Relaxed point defects in Al2TeO6 (P42/mnm)

Each is one defect in a periodic cell, named by the atoms that it adds and removes. Nearby atoms may have rearranged, and its site needn't be the most stable one. Unless it was free, the lattice is the bulk crystal's, which may come from another functional.

One interstitial F atom (Al20FO60Te10, charge -1), loosely relaxed in r2SCAN:
91
Lattice="4.4552 0 8.724 4.4552 -8.9103 0 8.9103 4.4552 0" pbc="T T T"
Te 4.47 -8.874 0.021
Te 4.454 -4.464 0.002
Te 8.899 -4.473 0.008
O 5.814 -3.081 0.009
O 10.255 -3.095 0.01
O 7.552 -1.369 0.007
Te 4.462 0.015 0.046
Te 8.915 -0.003 0.003
F 2.154 0.306 0.75
Al 6.663 -6.79 1.395
Al 2.213 -2.225 1.435
Al 6.68 -2.234 1.445
Al 11.135 -2.232 1.442
Al 6.697 2.229 1.433
O 5.346 -5.301 1.485
O 9.78 -5.336 1.472
O 3.567 -3.607 1.48
O 8.028 -3.592 1.471
O 12.475 -3.582 1.501
O 5.356 -0.891 1.494
O 9.781 -0.878 1.474
O 8.048 0.871 1.473
O 9.552 3.375 1.514
O 3.933 1.092 1.563
O 5.803 -7.587 2.907
O 7.529 -5.805 2.9
O 11.969 -5.787 2.931
Al 4.46 -4.455 2.921
Al 8.901 -4.472 2.925
Al 13.334 -4.487 2.934
O 5.813 -3.096 2.915
O 10.254 -3.1 2.907
O 7.562 -1.353 2.913
O 12.007 -1.352 2.905
O 3.088 -1.323 2.886
Al 4.514 0.012 2.949
Al 8.911 0.005 2.937
O 5.891 1.319 2.943
O 10.284 1.334 2.913
O 8.058 -8.047 4.37
Te 6.683 -6.688 4.355
Te 11.142 -6.679 4.382
O 5.311 -5.322 4.365
O 9.757 -5.321 4.371
O 8.042 -3.595 4.361
O 12.493 -3.593 4.375
Te 6.686 -2.225 4.376
Te 11.133 -2.219 4.365
O 5.32 -0.866 4.39
O 9.774 -0.853 4.373
O 8.073 0.876 4.393
O 12.515 0.869 4.363
Te 11.144 2.231 4.361
O 9.759 3.58 4.375
O 7.551 -5.818 5.827
O 12.009 -5.803 5.838
Al 8.895 -4.438 5.798
Al 13.36 -4.45 5.81
O 5.814 -3.099 5.835
O 10.25 -3.073 5.821
O 14.703 -3.102 5.814
O 7.57 -1.355 5.833
O 12.012 -1.35 5.831
Al 4.443 0.005 5.827
Al 8.919 0.013 5.833
Al 13.372 -0.004 5.806
O 5.796 1.365 5.832
O 10.277 1.359 5.833
O 12.022 3.093 5.82
O 7.949 -8.115 7.235
O 9.829 -5.203 7.208
O 8.013 -3.609 7.25
Al 11.078 -6.638 7.274
O 14.223 -5.333 7.259
O 12.481 -3.584 7.27
Al 15.593 -2.255 7.282
Al 6.711 -2.235 7.296
Al 11.12 -2.215 7.294
O 14.235 -0.889 7.26
O 5.374 -0.843 7.288
O 9.796 -0.841 7.274
O 7.998 0.872 7.299
O 12.515 0.878 7.257
Al 11.155 2.238 7.291
O 9.852 -7.168 8.55
O 7.516 -5.812 8.717
O 11.978 -5.844 8.721
O 7.694 -1.519 8.719
O 10.334 1.346 8.698
O 14.743 1.349 8.716
O 11.981 3.116 8.709

One interstitial F atom (Al20FO60Te10, charge +1), loosely relaxed in r2SCAN:
91
Lattice="4.4552 0 8.724 4.4552 -8.9103 0 8.9103 4.4552 0" pbc="T T T"
O 1.346 -0.161 0.939
O 5.355 -5.341 1.436
O 12.493 -3.599 1.425
Al 6.686 -2.206 1.435
Al 11.133 -2.183 1.433
O 9.783 -0.85 1.446
O 3.573 0.911 1.426
Al 6.639 2.211 1.449
Al 6.751 -6.6 1.473
O 9.793 -5.305 1.451
O 3.614 -3.625 1.459
O 8.054 -3.551 1.456
Al 2.299 -2.349 1.464
O 5.33 -0.85 1.456
O 8.028 0.898 1.47
O 9.714 3.265 1.796
O 5.81 -7.527 2.891
O 7.578 -5.771 2.909
O 11.971 -5.78 2.891
Al 4.476 -4.456 2.921
Al 8.931 -4.417 2.918
O 5.819 -3.095 2.885
O 10.287 -3.081 2.884
O 3.125 -1.371 2.882
O 7.552 -1.335 2.889
O 12.026 -1.347 2.886
Al 4.443 0.006 2.895
Al 8.904 0 2.925
O 10.32 1.266 2.935
O 5.785 1.366 2.889
Al 13.344 -4.438 2.981
O 8.039 -8.033 4.333
Te 11.127 -6.663 4.34
O 5.321 -0.845 4.33
O 8.04 0.885 4.347
Te 6.684 -6.656 4.358
O 5.326 -5.294 4.357
O 9.774 -5.292 4.353
O 8.061 -3.557 4.352
O 12.511 -3.56 4.367
Te 6.683 -2.215 4.351
Te 11.139 -2.199 4.36
O 9.749 -0.871 4.362
O 12.521 0.883 4.362
Te 11.144 2.233 4.357
O 9.79 3.614 4.391
Al 4.47 0.018 5.723
O 7.556 -5.771 5.81
O 12.044 -5.77 5.778
Al 8.916 -4.419 5.781
Al 13.39 -4.418 5.804
O 5.809 -3.078 5.823
O 10.276 -3.079 5.818
O 14.715 -3.059 5.824
O 7.537 -1.327 5.822
O 12.016 -1.325 5.818
Al 8.892 0.011 5.788
Al 13.363 0.03 5.793
O 5.819 1.396 5.816
O 10.249 1.357 5.812
O 12.01 3.113 5.823
O 7.998 -7.961 7.165
Al 11.226 -6.56 7.199
O 9.822 -5.27 7.214
O 8.034 -3.583 7.248
O 5.288 -0.812 7.206
O 9.785 -0.849 7.238
Al 11.094 2.198 7.25
O 14.253 -5.307 7.26
O 12.507 -3.554 7.256
Al 6.689 -2.217 7.277
Al 11.144 -2.201 7.271
Al 15.553 -2.136 7.261
O 14.228 -0.83 7.259
O 7.995 0.882 7.268
O 12.484 0.903 7.254
F 10.22 -7.266 8.538
Te 17.629 -4.445 8.585
O 7.575 -5.817 8.703
O 12.023 -5.785 8.711
Te 8.943 -4.443 8.694
Te 13.383 -4.417 8.719
O 10.287 -3.069 8.716
O 14.766 -3.069 8.708
O 7.621 -1.449 8.716
O 11.995 -1.338 8.716
Te 8.906 -0.011 8.707
Te 13.346 0.032 8.722
O 10.261 1.37 8.711
O 14.723 1.397 8.72
O 11.977 3.058 8.714

One interstitial F atom (Al20FO60Te10, atomic moments summing to 0.9 μB), loosely relaxed in r2SCAN:
91
Lattice="4.4552 0 8.724 4.4552 -8.9103 0 8.9103 4.4552 0" pbc="T T T"
O 7.513 -5.856 0.014
Te 4.468 -4.458 0.002
Te 8.903 -4.472 0.008
O 5.83 -3.094 0.019
O 10.259 -3.097 0.025
O 3.115 -1.381 0.039
O 7.557 -1.378 0.011
Te 4.478 0.002 0.047
Te 8.914 -0.006 0.011
O 10.287 1.352 0.004
O 7.489 3.053 0.001
F 1.997 0.785 0.632
Al 2.219 -2.241 1.447
Al 11.139 -2.22 1.449
O 5.353 -5.369 1.462
O 9.773 -5.352 1.473
O 3.597 -3.604 1.476
O 8.035 -3.606 1.479
O 12.49 -3.583 1.473
Al 6.694 -2.244 1.454
O 5.357 -0.916 1.486
O 9.787 -0.877 1.477
O 8.043 0.863 1.476
Al 6.671 2.193 1.455
O 9.66 3.476 1.464
Al 6.814 -6.639 1.554
O 3.874 0.996 1.582
O 5.838 -7.552 2.94
O 12.003 -5.8 2.902
Al 4.474 -4.471 2.928
Al 13.37 -4.463 2.925
Al 8.942 -4.445 2.942
O 5.826 -3.121 2.917
O 10.273 -3.096 2.905
O 7.565 -1.363 2.918
O 12.026 -1.359 2.904
O 3.094 -1.341 2.891
Al 8.913 -0.006 2.938
O 5.871 1.32 2.938
O 10.275 1.339 2.903
O 7.582 -5.775 2.973
Al 4.513 -0.026 2.96
O 8.056 -8.057 4.381
Te 6.692 -6.69 4.405
O 5.332 -5.318 4.381
O 9.792 -5.308 4.376
O 8.065 -3.586 4.379
O 12.504 -3.597 4.365
Te 6.693 -2.238 4.379
Te 11.149 -2.22 4.372
O 5.319 -0.887 4.388
O 9.78 -0.863 4.374
O 8.073 0.865 4.382
O 12.513 0.855 4.361
Te 6.703 2.23 4.363
Te 11.143 2.217 4.359
O 9.777 3.587 4.367
O 12.032 -5.81 5.824
Al 13.366 -4.456 5.805
Al 8.915 -4.43 5.805
O 5.818 -3.104 5.844
O 10.268 -3.078 5.827
O 14.684 -3.09 5.838
O 7.555 -1.351 5.844
O 12.022 -1.352 5.838
Al 4.443 -0.008 5.806
Al 8.91 -0.003 5.826
Al 13.372 -0.001 5.811
O 10.264 1.341 5.827
O 5.814 1.352 5.803
O 12.016 3.069 5.823
O 7.569 -5.82 5.862
O 7.862 -8.162 7.209
Al 11.132 -6.652 7.239
O 9.841 -5.216 7.218
O 14.222 -5.348 7.267
O 8.037 -3.572 7.272
O 12.485 -3.596 7.273
Al 6.694 -2.226 7.306
Al 11.135 -2.227 7.297
Al 15.563 -2.239 7.3
O 5.327 -0.862 7.281
O 9.781 -0.872 7.283
O 14.236 -0.881 7.27
O 8.013 0.868 7.3
O 12.505 0.87 7.266
Al 11.127 2.199 7.274
O 9.65 -7.25 8.241
O 7.529 -5.812 8.719
O 10.313 1.332 8.711
Te 13.264 4.403 8.713
